Relaxed surfaces of SrMg9Pd3 (C2/m)

Miller indices refer to the conventional cell with roughly a = 5.7 Å, b = 14.3 Å, c = 7.2 Å, beta = 111.3°. A slab's termination, or an adsorbate's site, needn't be the most stable one. Unless it was free, the lattice is the bulk crystal's, which may come from another functional.

A (010) slab (18 Mg, 6 Pd and 2 Sr atoms), relaxed in RPBE with the first 13 atoms held:
26
Lattice="5.7448 0 0 -2.6913 6.9094 0 0 0 28.13" pbc="T T F"
Sr 0 0 6.273
Mg -1.346 3.455 6.382
Pd 1.527 3.455 6.927
Mg 2.873 1.477 8.12
Mg 0.18 5.433 8.12
Mg 0.065 2.22 8.99
Mg 2.988 4.689 8.99
Pd 1.436 0 10.045
Pd 4.309 0 10.045
Mg 2.909 2.271 11.063
Mg 0.145 4.639 11.063
Mg -0.052 1.503 11.99
Mg 3.105 5.406 11.99
Pd -1.346 3.455 13.612
Mg 1.527 3.455 13.605
Sr 2.872 0 13.66
Mg -0.052 1.503 15.248
Mg 3.106 5.407 15.248
Mg 2.921 2.351 16.163
Mg 0.133 4.558 16.163
Pd 1.458 0.011 17.144
Pd 1.595 6.898 17.144
Mg -0.02 2.1 18.262
Mg 3.074 4.81 18.262
Mg 2.849 1.531 19.03
Mg 0.204 5.378 19.03

A (010) slab with H added as an adsorbate (1 H, 36 Mg, 12 Pd and 4 Sr atoms), relaxed in RPBE with the first 26 atoms held:
53
Lattice="3.0534 6.9094 0 -8.4361 6.9094 0 0 0 28.13" pbc="T T F"
Mg -5.54 5.377 6.574
Mg 0.205 5.377 6.574
Mg -5.588 8.441 6.574
Mg 0.157 8.441 6.574
Mg -0.021 2.108 7.334
Mg -2.671 4.801 7.334
Mg -2.712 9.017 7.334
Mg -5.362 11.711 7.334
Pd -6.979 6.921 8.452
Pd -4.149 6.898 8.452
Pd -1.234 6.921 8.452
Pd 1.596 6.898 8.452
Mg -2.825 2.339 9.447
Mg 0.133 4.57 9.447
Mg -5.516 9.248 9.447
Mg -2.558 11.48 9.447
Mg -0.052 1.503 10.34
Mg -2.64 5.406 10.34
Mg -2.743 8.413 10.34
Mg -5.331 12.315 10.34
Mg -4.218 3.455 11.99
Pd -1.346 3.455 11.99
Mg 1.527 3.455 11.99
Sr -5.564 6.909 11.99
Sr 0.181 6.909 11.99
Pd -4.037 10.364 11.99
Mg -0.04 1.489 13.601
Mg -2.644 5.402 13.615
Mg -2.726 8.405 13.604
Mg -5.339 12.302 13.641
Mg -2.811 2.303 14.526
Mg 0.122 4.606 14.533
Mg -5.489 9.216 14.528
Mg -2.571 11.515 14.537
Pd -6.989 6.881 15.544
Pd -4.119 6.911 15.516
Pd -1.234 6.89 15.513
Pd 1.615 6.911 15.521
Mg 0.068 2.216 16.568
Mg -2.719 4.703 16.643
Mg -2.601 9.11 16.607
Mg -5.457 11.597 16.679
Mg -5.539 8.395 17.448
Mg -5.539 5.431 17.49
Mg 0.207 5.411 17.512
Mg 0.204 8.38 17.462
Pd -1.162 10.333 18.679
Pd 1.441 3.318 18.786
Mg -4.058 10.385 19.231
Mg -1.38 3.457 19.276
Sr -2.637 6.958 19.345
Sr -8.366 7.018 19.358
H 0.35 2.559 19.988

A (010) slab with H added as an adsorbate (1 H, 36 Mg, 12 Pd and 4 Sr atoms), relaxed in RPBE with the first 26 atoms held:
53
Lattice="3.0534 6.9094 0 -8.4361 6.9094 0 0 0 28.13" pbc="T T F"
Sr 0 0 6.273
Sr -2.691 6.909 6.273
Mg -1.346 3.455 6.382
Mg -4.037 10.364 6.382
Pd -4.218 3.455 6.927
Pd 1.527 3.455 6.927
Mg -5.565 5.433 8.12
Mg 0.18 5.433 8.12
Mg -5.563 8.386 8.12
Mg 0.182 8.386 8.12
Mg 0.065 2.22 8.99
Mg -2.756 4.689 8.99
Mg -2.626 9.129 8.99
Mg -5.448 11.599 8.99
Pd -7 6.909 10.045
Pd -4.128 6.909 10.045
Pd -1.255 6.909 10.045
Pd 1.617 6.909 10.045
Mg -5.6 4.639 11.063
Mg 0.145 4.639 11.063
Mg -5.527 9.18 11.063
Mg 0.218 9.18 11.063
Mg -0.052 1.503 11.99
Mg -2.64 5.406 11.99
Mg -2.743 8.413 11.99
Mg -5.331 12.315 11.99
Pd -4.032 10.369 13.47
Mg -4.233 3.472 13.633
Pd -1.331 3.472 13.618
Mg -6.871 10.328 13.635
Sr 0.166 6.909 13.688
Sr -5.56 6.925 13.759
Mg -0.096 1.482 15.199
Mg -2.63 5.398 15.218
Mg -2.786 8.517 15.276
Mg -5.278 12.205 15.285
Mg 0.09 4.487 16.122
Mg -2.837 2.365 16.225
Mg -5.558 4.574 16.521
Mg -5.552 9.308 16.599
Pd -4.128 6.88 16.945
Pd -6.94 6.981 16.914
Pd -1.231 6.831 17.139
Pd 1.559 6.826 17.05
Mg -0.005 1.89 18.267
Mg -2.811 4.891 18.324
Mg -2.855 8.797 18.371
Mg -5.096 12.121 18.436
Mg 0.333 5.097 19.006
Mg 0.127 8.247 19.024
Mg -5.497 6.823 19.21
Mg -5.963 9.723 19.953
H -5.521 8.043 20.692

A (010) slab with H added as an adsorbate (1 H, 36 Mg, 12 Pd and 4 Sr atoms), relaxed in RPBE with the first 26 atoms held:
53
Lattice="3.0534 6.9094 0 -8.4361 6.9094 0 0 0 28.13" pbc="T T F"
Mg -5.54 5.377 6.574
Mg 0.205 5.377 6.574
Mg -5.588 8.441 6.574
Mg 0.157 8.441 6.574
Mg -0.021 2.108 7.334
Mg -2.671 4.801 7.334
Mg -2.712 9.017 7.334
Mg -5.362 11.711 7.334
Pd -6.979 6.921 8.452
Pd -4.149 6.898 8.452
Pd -1.234 6.921 8.452
Pd 1.596 6.898 8.452
Mg -2.825 2.339 9.447
Mg 0.133 4.57 9.447
Mg -5.516 9.248 9.447
Mg -2.558 11.48 9.447
Mg -0.052 1.503 10.34
Mg -2.64 5.406 10.34
Mg -2.743 8.413 10.34
Mg -5.331 12.315 10.34
Mg -4.218 3.455 11.99
Pd -1.346 3.455 11.99
Mg 1.527 3.455 11.99
Sr -5.564 6.909 11.99
Sr 0.181 6.909 11.99
Pd -4.037 10.364 11.99
Mg -0.048 1.511 13.614
Mg -2.644 5.399 13.614
Mg -2.736 8.409 13.608
Mg -5.338 12.319 13.608
Mg -5.504 9.221 14.544
Mg -2.57 11.507 14.544
Mg -2.815 2.308 14.553
Mg 0.124 4.602 14.553
Pd -6.986 6.896 15.498
Pd -4.142 6.923 15.498
Pd -1.247 6.902 15.5
Pd 1.609 6.917 15.5
Mg -2.621 9.113 16.603
Mg -5.453 11.615 16.603
Mg 0.059 2.154 16.65
Mg -2.751 4.755 16.65
Mg -5.572 5.45 17.488
Mg 0.164 5.45 17.474
Mg -5.556 8.368 17.488
Mg 0.198 8.368 17.474
Pd -1.195 10.348 18.646
Pd -6.879 10.38 18.646
H 0.181 6.909 18.96
Mg -1.346 3.455 19.2
Mg -4.037 10.364 19.214
Sr 2.718 6.796 19.358
Sr -2.356 7.023 19.358

A (010) slab with H added as an adsorbate (1 H, 36 Mg, 12 Pd and 4 Sr atoms), relaxed in RPBE with the first 26 atoms held:
53
Lattice="3.0534 6.9094 0 -8.4361 6.9094 0 0 0 28.13" pbc="T T F"
Mg -5.54 5.377 6.574
Mg 0.205 5.377 6.574
Mg -5.588 8.441 6.574
Mg 0.157 8.441 6.574
Mg -0.021 2.108 7.334
Mg -2.671 4.801 7.334
Mg -2.712 9.017 7.334
Mg -5.362 11.711 7.334
Pd -6.979 6.921 8.452
Pd -4.149 6.898 8.452
Pd -1.234 6.921 8.452
Pd 1.596 6.898 8.452
Mg -2.825 2.339 9.447
Mg 0.133 4.57 9.447
Mg -5.516 9.248 9.447
Mg -2.558 11.48 9.447
Mg -0.052 1.503 10.34
Mg -2.64 5.406 10.34
Mg -2.743 8.413 10.34
Mg -5.331 12.315 10.34
Mg -4.218 3.455 11.99
Pd -1.346 3.455 11.99
Mg 1.527 3.455 11.99
Sr -5.564 6.909 11.99
Sr 0.181 6.909 11.99
Pd -4.037 10.364 11.99
Mg -0.033 1.492 13.622
Mg -2.646 5.407 13.621
Mg -2.734 8.405 13.603
Mg -5.338 12.314 13.617
Mg -2.809 2.318 14.521
Mg -5.623 4.613 14.541
Mg 0.118 4.599 14.531
Mg -5.504 9.213 14.537
Pd -6.985 6.879 15.536
Pd -4.139 6.917 15.51
Pd -1.245 6.896 15.53
Pd 1.608 6.916 15.52
Mg 0.068 2.201 16.616
Mg -2.758 4.733 16.649
Mg -2.641 9.119 16.583
Mg -5.431 11.615 16.633
Mg 0.216 8.375 17.41
Mg -5.527 5.406 17.527
Mg 0.194 5.409 17.466
Mg -5.551 8.363 17.471
Pd 1.488 3.402 18.681
Pd -1.18 10.186 18.729
Mg -1.385 3.486 19.238
Mg -4.089 10.366 19.222
Sr -8.373 6.951 19.348
Sr -2.497 7.078 19.362
H -0.284 8.905 19.501

A (010) slab (36 Mg, 12 Pd and 4 Sr atoms), relaxed in RPBE with the first 26 atoms held:
52
Lattice="3.0534 6.9094 0 -8.4361 6.9094 0 0 0 28.13" pbc="T T F"
Sr 0 0 6.273
Sr -2.691 6.909 6.273
Mg -1.346 3.455 6.382
Mg -4.037 10.364 6.382
Pd -4.218 3.455 6.927
Pd 1.527 3.455 6.927
Mg -5.565 5.433 8.12
Mg 0.18 5.433 8.12
Mg -5.563 8.386 8.12
Mg 0.182 8.386 8.12
Mg 0.065 2.22 8.99
Mg -2.756 4.689 8.99
Mg -2.626 9.129 8.99
Mg -5.448 11.599 8.99
Pd -7 6.909 10.045
Pd -4.128 6.909 10.045
Pd -1.255 6.909 10.045
Pd 1.617 6.909 10.045
Mg -5.6 4.639 11.063
Mg 0.145 4.639 11.063
Mg -5.527 9.18 11.063
Mg 0.218 9.18 11.063
Mg -0.052 1.503 11.99
Mg -2.64 5.406 11.99
Mg -2.743 8.413 11.99
Mg -5.331 12.315 11.99
Pd -4.046 10.357 13.508
Pd -1.341 3.463 13.621
Mg -6.884 10.337 13.626
Mg -1.195 10.388 13.632
Sr 0.171 6.911 13.692
Sr -5.551 6.923 13.772
Mg -0.107 1.52 15.201
Mg -2.603 5.394 15.208
Mg -5.304 12.229 15.247
Mg -2.757 8.514 15.304
Mg -2.837 2.389 16.194
Mg 0.115 4.504 16.156
Mg -5.532 9.332 16.511
Mg -2.537 11.439 16.522
Pd -6.948 6.988 16.829
Pd -4.142 6.847 16.889
Pd 1.555 6.89 17.044
Pd -1.244 6.86 17.148
Mg 0.063 1.882 18.328
Mg -2.804 4.905 18.316
Mg -5.135 12.163 18.383
Mg -2.975 8.731 18.474
Mg 0.313 5.186 19.015
Mg 0.101 8.35 18.994
Mg -5.544 6.87 19.129
Mg -5.883 9.774 19.97

A (010) slab with CO added as an adsorbate (1 C, 36 Mg, 1 O, 12 Pd and 4 Sr atoms), relaxed in RPBE with the first 26 atoms held:
54
Lattice="3.0534 6.9094 0 -8.4361 6.9094 0 0 0 28.13" pbc="T T F"
Mg -5.54 5.377 6.574
Mg 0.205 5.377 6.574
Mg -5.588 8.441 6.574
Mg 0.157 8.441 6.574
Mg -0.021 2.108 7.334
Mg -2.671 4.801 7.334
Mg -2.712 9.017 7.334
Mg -5.362 11.711 7.334
Pd -6.979 6.921 8.452
Pd -4.149 6.898 8.452
Pd -1.234 6.921 8.452
Pd 1.596 6.898 8.452
Mg -2.825 2.339 9.447
Mg 0.133 4.57 9.447
Mg -5.516 9.248 9.447
Mg -2.558 11.48 9.447
Mg -0.052 1.503 10.34
Mg -2.64 5.406 10.34
Mg -2.743 8.413 10.34
Mg -5.331 12.315 10.34
Mg -4.218 3.455 11.99
Pd -1.346 3.455 11.99
Mg 1.527 3.455 11.99
Sr -5.564 6.909 11.99
Sr 0.181 6.909 11.99
Pd -4.037 10.364 11.99
Mg -0.037 1.508 13.635
Mg -2.651 5.409 13.605
Mg -2.736 8.406 13.6
Mg -5.347 12.313 13.634
Mg -2.804 2.305 14.54
Mg 0.117 4.59 14.531
Mg -5.499 9.231 14.536
Mg -2.581 11.515 14.538
Pd -6.996 6.907 15.513
Pd -4.145 6.924 15.501
Pd -1.244 6.892 15.494
Pd 1.611 6.921 15.526
Mg -2.759 4.719 16.608
Mg -2.639 9.092 16.601
Mg 0.069 2.208 16.656
Mg -5.457 11.627 16.655
Mg 0.183 5.409 17.465
Mg -5.578 5.453 17.466
Mg -5.588 8.415 17.476
Mg 0.172 8.363 17.469
Pd -1.173 10.367 18.646
Pd 1.52 3.51 18.945
Mg -1.399 3.445 19.201
Mg -3.986 10.346 19.184
Sr -2.73 6.9 19.344
Sr -8.401 6.948 19.432
C 1.793 4.453 20.604
O 2.039 5.371 21.339

A (010) slab with CO added as an adsorbate (1 C, 36 Mg, 1 O, 12 Pd and 4 Sr atoms), relaxed in RPBE with the first 26 atoms held:
54
Lattice="3.0534 6.9094 0 -8.4361 6.9094 0 0 0 28.13" pbc="T T F"
Mg -5.54 5.377 6.574
Mg 0.205 5.377 6.574
Mg -5.588 8.441 6.574
Mg 0.157 8.441 6.574
Mg -0.021 2.108 7.334
Mg -2.671 4.801 7.334
Mg -2.712 9.017 7.334
Mg -5.362 11.711 7.334
Pd -6.979 6.921 8.452
Pd -4.149 6.898 8.452
Pd -1.234 6.921 8.452
Pd 1.596 6.898 8.452
Mg -2.825 2.339 9.447
Mg 0.133 4.57 9.447
Mg -5.516 9.248 9.447
Mg -2.558 11.48 9.447
Mg -0.052 1.503 10.34
Mg -2.64 5.406 10.34
Mg -2.743 8.413 10.34
Mg -5.331 12.315 10.34
Mg -4.218 3.455 11.99
Pd -1.346 3.455 11.99
Mg 1.527 3.455 11.99
Sr -5.564 6.909 11.99
Sr 0.181 6.909 11.99
Pd -4.037 10.364 11.99
Mg -0.019 1.48 13.616
Mg -2.662 5.432 13.609
Mg -2.756 8.444 13.628
Mg -5.313 12.285 13.641
Mg -2.77 2.371 14.457
Mg 0.089 4.537 14.46
Mg -5.593 4.6 14.62
Mg -5.529 9.208 14.61
Pd -1.218 6.926 15.429
Pd -4.146 6.922 15.52
Pd 1.625 6.908 15.465
Pd -6.98 6.881 15.58
Mg 0.11 2.153 16.669
Mg -2.765 4.804 16.668
Mg -2.651 8.989 16.694
Mg -5.384 11.643 16.679
Mg 0.157 5.395 17.273
Mg 0.26 8.463 17.296
Mg -5.517 5.457 17.602
Mg -5.582 8.384 17.602
Pd -1.178 10.24 18.659
Pd 1.603 3.709 18.818
Mg -1.399 3.478 19.223
Mg -3.984 10.332 19.286
Sr 2.595 6.723 19.562
C 0.166 5.019 19.678
Sr -1.888 6.997 19.671
O 0.354 6.06 20.457

A (010) slab with CO added as an adsorbate (1 C, 36 Mg, 1 O, 12 Pd and 4 Sr atoms), relaxed in RPBE with the first 26 atoms held:
54
Lattice="3.0534 6.9094 0 -8.4361 6.9094 0 0 0 28.13" pbc="T T F"
Mg -5.54 5.377 6.574
Mg 0.205 5.377 6.574
Mg -5.588 8.441 6.574
Mg 0.157 8.441 6.574
Mg -0.021 2.108 7.334
Mg -2.671 4.801 7.334
Mg -2.712 9.017 7.334
Mg -5.362 11.711 7.334
Pd -6.979 6.921 8.452
Pd -4.149 6.898 8.452
Pd -1.234 6.921 8.452
Pd 1.596 6.898 8.452
Mg -2.825 2.339 9.447
Mg 0.133 4.57 9.447
Mg -5.516 9.248 9.447
Mg -2.558 11.48 9.447
Mg -0.052 1.503 10.34
Mg -2.64 5.406 10.34
Mg -2.743 8.413 10.34
Mg -5.331 12.315 10.34
Mg -4.218 3.455 11.99
Pd -1.346 3.455 11.99
Mg 1.527 3.455 11.99
Sr -5.564 6.909 11.99
Sr 0.181 6.909 11.99
Pd -4.037 10.364 11.99
Mg -0.037 1.509 13.64
Mg -2.65 5.412 13.61
Mg -2.735 8.411 13.61
Mg -5.345 12.316 13.636
Mg -2.805 2.301 14.545
Mg 0.12 4.597 14.534
Mg -5.503 9.222 14.54
Mg -2.578 11.519 14.545
Pd -6.994 6.907 15.532
Pd -4.139 6.929 15.516
Pd -1.241 6.898 15.508
Pd 1.616 6.925 15.538
Mg -2.748 4.716 16.612
Mg -2.635 9.101 16.62
Mg -5.453 11.598 16.638
Mg 0.079 2.226 16.655
Mg 0.191 5.41 17.474
Mg -5.568 5.461 17.47
Mg -5.588 8.428 17.502
Mg 0.176 8.37 17.482
Pd -4.2 3.481 18.661
Pd 1.543 3.512 18.995
Mg -1.374 3.436 19.211
Mg -3.969 10.37 19.204
Sr -2.723 6.882 19.35
Sr 3.037 6.884 19.358
C 1.572 3.812 20.905
O 1.588 4.035 22.058

A (010) slab (36 Mg, 12 Pd and 4 Sr atoms), relaxed in RPBE with the first 26 atoms held:
52
Lattice="3.0534 6.9094 0 -8.4361 6.9094 0 0 0 28.13" pbc="T T F"
Mg -5.54 5.377 6.574
Mg 0.205 5.377 6.574
Mg -5.588 8.441 6.574
Mg 0.157 8.441 6.574
Mg -0.021 2.108 7.334
Mg -2.671 4.801 7.334
Mg -2.712 9.017 7.334
Mg -5.362 11.711 7.334
Pd -6.979 6.921 8.452
Pd -4.149 6.898 8.452
Pd -1.234 6.921 8.452
Pd 1.596 6.898 8.452
Mg -2.825 2.339 9.447
Mg 0.133 4.57 9.447
Mg -5.516 9.248 9.447
Mg -2.558 11.48 9.447
Mg -0.052 1.503 10.34
Mg -2.64 5.406 10.34
Mg -2.743 8.413 10.34
Mg -5.331 12.315 10.34
Mg -4.218 3.455 11.99
Pd -1.346 3.455 11.99
Mg 1.527 3.455 11.99
Sr -5.564 6.909 11.99
Sr 0.181 6.909 11.99
Pd -4.037 10.364 11.99
Mg -0.042 1.5 13.609
Mg -2.647 5.41 13.608
Mg -2.734 8.41 13.609
Mg -5.338 12.319 13.609
Mg -2.806 2.312 14.529
Mg 0.118 4.599 14.53
Mg -5.498 9.22 14.531
Mg -2.572 11.509 14.531
Pd -6.987 6.898 15.512
Pd -4.135 6.922 15.511
Pd -1.241 6.899 15.509
Pd 1.61 6.922 15.511
Mg 0.07 2.2 16.612
Mg -2.752 4.713 16.612
Mg -2.623 9.108 16.612
Mg -5.443 11.62 16.612
Mg -5.561 5.434 17.468
Mg 0.183 5.434 17.466
Mg -5.557 8.386 17.469
Mg 0.188 8.387 17.466
Pd -4.213 3.454 18.659
Pd -6.903 10.368 18.661
Mg -1.341 3.456 19.215
Mg -4.031 10.365 19.215
Sr -8.434 6.907 19.345
Sr -2.683 6.912 19.349
